Relaxed structures: Pm-3m YMg(100) on Pnma NiSi(001)

6 cells of YMg(100) on 5 of NiSi(001), with [012] along [120]; the film is strained by +0.1% and −2.1% in the plane and +1.4% along its normal. The learned potential PET-MAD placed the film on the substrate, for up to three pairs of terminations. DFT then relaxed up to 6 Å on each side of the interface, with the rest of the substrate held and the rest of the film rigid, and the same atoms of each slab alone.

The interface (24 Mg, 50 Ni, 50 Si and 24 Y atoms), relaxed in r2SCAN+rVV10:
148
Lattice="-6.657 5.109 0 -3.3285 -10.218 0 0 0 40.96" pbc="T T F"
Si -4.159 -9.282 6.534
Si -7.488 -4.173 6.534
Si -4.159 -4.173 6.534
Si -7.488 0.936 6.534
Si -4.159 0.936 6.534
Ni -5.825 -7.796 6.95
Ni -9.154 -2.687 6.95
Ni -5.825 -2.687 6.95
Ni -2.497 -2.687 6.95
Ni -5.825 2.421 6.95
Ni -9.153 -5.196 7.613
Ni -5.824 -5.196 7.613
Ni -2.496 -5.196 7.613
Ni -5.824 -0.087 7.613
Ni -2.496 -0.087 7.613
Si -7.489 -6.755 8.088
Si -4.161 -6.755 8.088
Si -7.489 -1.646 8.088
Si -4.161 -1.646 8.088
Si -0.832 -1.646 8.088
Si -9.153 -3.497 9.105
Si -5.825 -3.497 9.105
Si -2.496 -3.497 9.105
Si -5.825 1.612 9.105
Si -2.496 1.612 9.105
Ni -7.49 -5.085 9.66
Ni -4.161 -5.085 9.66
Ni -7.49 0.024 9.66
Ni -4.161 0.024 9.66
Ni -0.833 0.024 9.66
Ni -4.161 -7.619 10.321
Ni -7.489 -2.51 10.321
Ni -4.161 -2.51 10.321
Ni -0.832 -2.51 10.321
Ni -4.161 2.599 10.321
Si -5.824 -6.025 10.918
Si -2.496 -6.025 10.918
Si -5.824 -0.916 10.918
Si -2.496 -0.916 10.918
Si -5.824 4.193 10.918
Si -4.161 -9.304 11.832
Si -7.489 -4.195 11.832
Si -4.161 -4.195 11.832
Si -7.489 0.914 11.832
Si -4.161 0.914 11.832
Ni -5.825 -7.705 12.421
Ni -9.153 -2.595 12.421
Ni -5.825 -2.595 12.421
Ni -2.496 -2.595 12.421
Ni -5.825 2.513 12.421
Ni -9.153 -5.15 13.103
Ni -5.825 -5.15 13.103
Ni -2.496 -5.15 13.103
Ni -5.825 -0.041 13.103
Ni -2.496 -0.041 13.103
Si -7.489 -6.749 13.692
Si -4.161 -6.749 13.692
Si -7.489 -1.64 13.692
Si -4.161 -1.64 13.692
Si -0.832 -1.64 13.692
Si -5.819 -3.47 14.592
Si -2.483 -3.453 14.614
Si -5.803 1.631 14.626
Si -2.507 1.627 14.603
Si -9.155 -3.489 14.663
Ni -4.182 -5.061 15.115
Ni -7.467 -5.086 15.242
Ni -0.842 0.012 15.244
Ni -7.498 0.06 15.193
Ni -4.108 0.026 15.261
Ni -7.433 -2.541 15.84
Ni -4.231 -7.647 15.871
Ni -4.161 -2.461 15.858
Ni -7.457 2.59 15.911
Ni -4.157 2.567 15.886
Si -2.519 -6.082 16.367
Si -5.854 -0.886 16.458
Si -5.788 4.158 16.516
Si -5.817 -6.055 16.554
Si -2.449 -0.947 16.604
Si -4.144 -4.174 17.218
Si -4.27 -9.2 17.5
Si -7.403 -4.203 17.545
Si -4.14 0.835 17.507
Si -7.538 0.982 17.49
Ni -9.136 -2.71 17.758
Ni -5.826 -2.572 17.939
Ni -6.103 -7.69 18.119
Ni -2.587 -2.634 18.131
Ni -5.581 2.542 18.128
Ni -2.672 -5.262 18.477
Ni -9.218 -5.13 18.601
Ni -5.525 -5.086 18.648
Ni -5.952 -0.104 18.609
Ni -2.356 -0.099 18.814
Si -7.713 -1.636 19.053
Si -0.745 -1.781 19.197
Si -4.306 -1.414 19.289
Si -7.257 -6.179 19.569
Si -3.852 -3.973 19.88
Y -4.116 -7.222 20.01
Y -4.237 1.338 20.548
Y -7.707 0.634 20.682
Y -6.428 -3.369 20.824
Y -9.47 -5.387 21.251
Y -2.665 -1.747 21.404
Mg -6.723 -6.235 22.652
Mg -3.709 -4.482 22.731
Mg -8.75 -2.346 22.785
Mg -5.401 -0.808 22.92
Mg -1.912 1.053 22.926
Mg -6.745 2.408 23.117
Y -6.134 -3.448 24.721
Y -9.363 -5.104 24.796
Y -2.753 -1.719 24.838
Y -7.833 -0.022 24.841
Y -4.439 -6.811 24.918
Y -4.367 1.644 24.864
Mg -6.921 -5.981 26.757
Mg -3.593 -4.278 26.757
Mg -8.586 -2.575 26.757
Mg -5.257 -0.872 26.757
Mg -1.929 0.831 26.757
Mg -6.921 2.534 26.757
Y -4.425 -6.832 28.684
Y -9.418 -5.129 28.684
Y -6.089 -3.426 28.684
Y -2.761 -1.723 28.684
Y -7.754 -0.02 28.684
Y -4.425 1.683 28.684
Mg -6.919 -5.981 30.585
Mg -3.59 -4.278 30.585
Mg -8.583 -2.575 30.585
Mg -5.255 -0.872 30.585
Mg -1.926 0.831 30.585
Mg -6.919 2.534 30.585
Y -4.425 -6.835 32.521
Y -9.418 -5.132 32.521
Y -6.089 -3.429 32.521
Y -2.76 -1.726 32.521
Y -7.753 -0.023 32.521
Y -4.425 1.68 32.521
Mg -6.919 -5.984 34.491
Mg -3.59 -4.281 34.491
Mg -8.583 -2.578 34.491
Mg -5.255 -0.875 34.491
Mg -1.926 0.828 34.491
Mg -6.919 2.531 34.491

The strained slab of Pm-3m YMg(100) alone (24 Mg and 24 Y atoms), relaxed in r2SCAN+rVV10:
48
Lattice="-6.657 5.109 0 -3.3285 -10.218 0 0 0 26.88" pbc="T T F"
Y -4.43 -6.838 6.764
Y -9.423 -5.135 6.764
Y -6.094 -3.432 6.764
Y -2.765 -1.729 6.764
Y -7.758 -0.026 6.764
Y -4.43 1.677 6.764
Mg -6.926 -5.986 8.588
Mg -3.598 -4.283 8.588
Mg -8.591 -2.58 8.588
Mg -5.262 -0.877 8.588
Mg -1.934 0.826 8.588
Mg -6.926 2.529 8.588
Y -4.43 -6.838 10.486
Y -9.423 -5.135 10.486
Y -6.094 -3.432 10.486
Y -2.766 -1.729 10.486
Y -7.758 -0.026 10.486
Y -4.43 1.677 10.486
Mg -6.926 -5.986 12.42
Mg -3.598 -4.283 12.42
Mg -8.591 -2.58 12.42
Mg -5.262 -0.877 12.42
Mg -1.934 0.826 12.42
Mg -6.926 2.529 12.42
Y -4.43 -6.838 14.347
Y -9.423 -5.135 14.347
Y -6.094 -3.432 14.347
Y -2.766 -1.729 14.347
Y -7.759 -0.026 14.347
Y -4.43 1.677 14.347
Mg -6.924 -5.986 16.247
Mg -3.595 -4.283 16.247
Mg -8.588 -2.58 16.247
Mg -5.26 -0.877 16.247
Mg -1.931 0.826 16.247
Mg -6.924 2.529 16.247
Y -4.43 -6.84 18.183
Y -9.423 -5.137 18.183
Y -6.094 -3.434 18.183
Y -2.766 -1.731 18.183
Y -7.758 -0.028 18.183
Y -4.43 1.675 18.183
Mg -6.924 -5.989 20.153
Mg -3.595 -4.286 20.153
Mg -8.588 -2.583 20.153
Mg -5.26 -0.88 20.153
Mg -1.931 0.823 20.153
Mg -6.924 2.526 20.153

The interface (24 Mg, 50 Ni, 50 Si and 24 Y atoms), relaxed in r2SCAN+rVV10:
148
Lattice="-6.657 5.109 0 -3.3285 -10.218 0 0 0 40.32" pbc="T T F"
Si -4.159 -9.282 6.546
Si -7.488 -4.173 6.546
Si -4.159 -4.173 6.546
Si -7.488 0.936 6.546
Si -4.159 0.936 6.546
Ni -5.825 -7.796 6.963
Ni -9.154 -2.687 6.963
Ni -5.825 -2.687 6.963
Ni -2.497 -2.687 6.963
Ni -5.825 2.421 6.963
Ni -9.153 -5.196 7.626
Ni -5.824 -5.196 7.626
Ni -2.496 -5.196 7.626
Ni -5.824 -0.087 7.626
Ni -2.496 -0.087 7.626
Si -7.489 -6.755 8.101
Si -4.161 -6.755 8.101
Si -7.489 -1.646 8.101
Si -4.161 -1.646 8.101
Si -0.832 -1.646 8.101
Si -9.153 -3.497 9.118
Si -5.825 -3.497 9.118
Si -2.496 -3.497 9.118
Si -5.825 1.612 9.118
Si -2.496 1.612 9.118
Ni -7.49 -5.085 9.673
Ni -4.161 -5.085 9.673
Ni -7.49 0.024 9.673
Ni -4.161 0.024 9.673
Ni -0.833 0.024 9.673
Ni -4.161 -7.619 10.334
Ni -7.489 -2.51 10.334
Ni -4.161 -2.51 10.334
Ni -0.832 -2.51 10.334
Ni -4.161 2.599 10.334
Si -5.824 -6.025 10.93
Si -2.496 -6.025 10.93
Si -5.824 -0.916 10.93
Si -2.496 -0.916 10.93
Si -5.824 4.193 10.93
Si -4.161 -9.304 11.845
Si -7.489 -4.195 11.845
Si -4.161 -4.195 11.845
Si -7.489 0.914 11.845
Si -4.161 0.914 11.845
Ni -5.825 -7.705 12.434
Ni -9.153 -2.595 12.434
Ni -5.825 -2.595 12.434
Ni -2.496 -2.595 12.434
Ni -5.825 2.513 12.434
Ni -9.153 -5.15 13.116
Ni -5.825 -5.15 13.116
Ni -2.496 -5.15 13.116
Ni -5.825 -0.041 13.116
Ni -2.496 -0.041 13.116
Si -7.489 -6.749 13.705
Si -4.161 -6.749 13.705
Si -7.489 -1.64 13.705
Si -4.161 -1.64 13.705
Si -0.832 -1.64 13.705
Si -9.165 -3.47 14.629
Si -5.834 -3.478 14.617
Si -5.806 1.618 14.601
Si -2.519 1.646 14.63
Si -2.464 -3.472 14.664
Ni -7.508 -5.078 15.238
Ni -4.143 -5.069 15.196
Ni -4.146 0.025 15.223
Ni -0.865 0.047 15.231
Ni -7.455 0.024 15.287
Ni -4.17 -7.633 15.894
Ni -7.497 -2.533 15.856
Ni -4.193 -2.494 15.87
Ni -7.395 2.554 15.882
Ni -4.205 2.595 15.879
Si -2.483 -6.084 16.479
Si -5.817 -6.041 16.465
Si -2.475 -0.993 16.492
Si -5.874 4.227 16.525
Si -5.799 -0.909 16.605
Si -7.498 -4.299 17.437
Si -4.218 -4.094 17.366
Si -4.148 0.909 17.416
Si -4.269 -9.216 17.498
Si -7.376 0.871 17.603
Ni -2.357 -2.736 17.868
Ni -5.996 -7.661 18.004
Ni -6.114 -2.623 17.983
Ni -5.752 2.563 18.028
Ni -8.887 -2.593 18.105
Ni -2.712 -5.226 18.558
Ni -2.567 -0.196 18.639
Ni -5.644 -5.195 18.653
Ni -9.307 -5.135 18.688
Ni -5.585 -0.056 18.828
Si -4.114 -6.913 19.05
Si -7.555 -6.365 19.296
Si -0.899 -1.703 19.297
Si -7.473 -1.167 19.395
Mg -4.187 -2.378 19.557
Mg -7.178 -3.681 20.125
Mg -4.398 -9.262 20.398
Mg -1.827 -4.072 20.528
Si -3.826 0.073 20.493
Mg -5.644 2.048 20.647
Mg -5.696 -6.498 21.027
Y -2.707 -6.998 21.699
Y -6.113 -0.742 21.991
Y -1.87 -1.585 22.159
Y -8.338 -5.488 22.319
Y -4.71 -3.858 22.441
Y -3.295 1.451 22.863
Mg -2.13 -4.596 24.077
Mg -5.986 2.192 24.121
Mg -7.342 -2.919 24.23
Mg -3.942 -9.566 24.275
Mg -5.563 -6.234 24.259
Mg -4.053 -1.238 24.448
Y -3.166 -7.133 26.202
Y -8.159 -5.43 26.202
Y -4.831 -3.727 26.202
Y -1.502 -2.024 26.202
Y -6.495 -0.321 26.202
Y -3.166 1.382 26.202
Mg -3.998 -9.687 28.129
Mg -5.663 -6.281 28.129
Mg -2.334 -4.578 28.129
Mg -7.327 -2.875 28.129
Mg -3.998 -1.172 28.129
Mg -5.663 2.234 28.129
Y -3.169 -7.132 30.045
Y -8.162 -5.429 30.045
Y -4.833 -3.726 30.045
Y -1.504 -2.023 30.045
Y -6.497 -0.32 30.045
Y -3.169 1.383 30.045
Mg -3.997 -9.685 31.965
Mg -5.661 -6.279 31.965
Mg -2.333 -4.576 31.965
Mg -7.325 -2.873 31.965
Mg -3.997 -1.17 31.965
Mg -5.661 2.235 31.965
Y -3.166 -7.134 33.822
Y -8.158 -5.431 33.822
Y -4.83 -3.728 33.822
Y -1.501 -2.025 33.822
Y -6.494 -0.322 33.822
Y -3.166 1.381 33.822

The strained slab of Pm-3m YMg(100) alone (24 Mg and 24 Y atoms), relaxed in r2SCAN+rVV10:
48
Lattice="-6.657 5.109 0 -3.3285 -10.218 0 0 0 26.88" pbc="T T F"
Mg -5.727 -6.342 6.677
Mg -2.346 -4.606 6.678
Mg -7.366 -2.904 6.675
Mg -4.035 -1.209 6.683
Mg -0.706 0.479 6.683
Mg -5.699 2.202 6.69
Y -3.207 -7.17 8.703
Y -8.195 -5.463 8.71
Y -4.866 -3.767 8.702
Y -1.542 -2.065 8.714
Y -6.533 -0.363 8.711
Y -3.2 1.345 8.712
Mg -5.7 -6.319 10.639
Mg -2.374 -4.619 10.639
Mg -7.365 -2.913 10.637
Mg -4.037 -1.213 10.639
Mg -0.706 0.494 10.64
Mg -5.698 2.197 10.639
Y -3.204 -7.17 12.543
Y -8.197 -5.467 12.543
Y -4.869 -3.764 12.543
Y -1.54 -2.061 12.543
Y -6.533 -0.358 12.543
Y -3.204 1.345 12.543
Mg -5.701 -6.319 14.47
Mg -2.372 -4.616 14.47
Mg -7.365 -2.913 14.47
Mg -4.036 -1.21 14.47
Mg -0.708 0.493 14.47
Mg -5.701 2.196 14.47
Y -3.207 -7.17 16.385
Y -8.2 -5.467 16.385
Y -4.871 -3.764 16.385
Y -1.543 -2.061 16.385
Y -6.535 -0.358 16.385
Y -3.207 1.345 16.385
Mg -5.699 -6.317 18.306
Mg -2.371 -4.614 18.306
Mg -7.363 -2.911 18.306
Mg -4.035 -1.208 18.306
Mg -0.706 0.495 18.306
Mg -5.699 2.198 18.306
Y -3.204 -7.172 20.163
Y -8.196 -5.469 20.163
Y -4.868 -3.766 20.163
Y -1.539 -2.063 20.163
Y -6.532 -0.36 20.163
Y -3.204 1.343 20.163
